Relaxed structures: Mg4VN4

Biaxial strain was applied to Mg4VN4 in the (001) plane. Positive strain is tensile. Indices refer to the conventional cell of the ordered crystal (P-43m). The atoms and the rest of the lattice relaxed, so that the only stress is the imposed one.

Mg4VN4 (P-43m), -2.4% biaxial strain in the (001) plane, spin-polarized, relaxed in PBEsol (VASP):
{"group": "P-42m", "cell": {"a": 4.662, "c": 4.848}, "sites": [["Mg", "1a", 0, 0, 0], ["Mg", "1c", 0, 0, 0.5], ["Mg", "2e", 0, 0.5, 0], ["N", "4n", 0.2595, 0.2595, 0.2585], ["V", "1b", 0.5, 0.5, 0.5]]}

Mg4VN4 (P-43m), -1.2% biaxial strain in the (001) plane, spin-polarized, relaxed in PBEsol (VASP):
{"group": "P-42m", "cell": {"a": 4.719, "c": 4.812}, "sites": [["Mg", "1a", 0, 0, 0], ["Mg", "1c", 0, 0, 0.5], ["Mg", "2e", 0, 0.5, 0], ["N", "4n", 0.2593, 0.2593, 0.2588], ["V", "1b", 0.5, 0.5, 0.5]]}

Mg4VN4 (P-43m), +1.2% biaxial strain in the (001) plane, spin-polarized, relaxed in PBEsol (VASP):
{"group": "P-42m", "cell": {"a": 4.834, "c": 4.742}, "sites": [["Mg", "1a", 0, 0, 0], ["Mg", "1c", 0, 0, 0.5], ["Mg", "2e", 0, 0.5, 0], ["N", "4n", 0.2589, 0.2589, 0.2595], ["V", "1b", 0.5, 0.5, 0.5]]}

Mg4VN4 (P-43m), +2.4% biaxial strain in the (001) plane, spin-polarized, relaxed in PBEsol (VASP):
{"group": "P-42m", "cell": {"a": 4.891, "c": 4.709}, "sites": [["Mg", "1a", 0, 0, 0], ["Mg", "1c", 0, 0, 0.5], ["Mg", "2e", 0, 0.5, 0], ["N", "4n", 0.2586, 0.2586, 0.2598], ["V", "1b", 0.5, 0.5, 0.5]]}

Mg4VN4 (P-43m), +2.4% biaxial strain in the (001) plane, other dimensions held, spin-polarized, relaxed in PBEsol (VASP):
{"group": "P-42m", "cell": {"a": 4.891, "c": 4.777}, "sites": [["Mg", "1a", 0, 0, 0], ["Mg", "1c", 0, 0, 0.5], ["Mg", "2e", 0, 0.5, 0], ["N", "4n", 0.2587, 0.2587, 0.2594], ["V", "1b", 0.5, 0.5, 0.5]]}
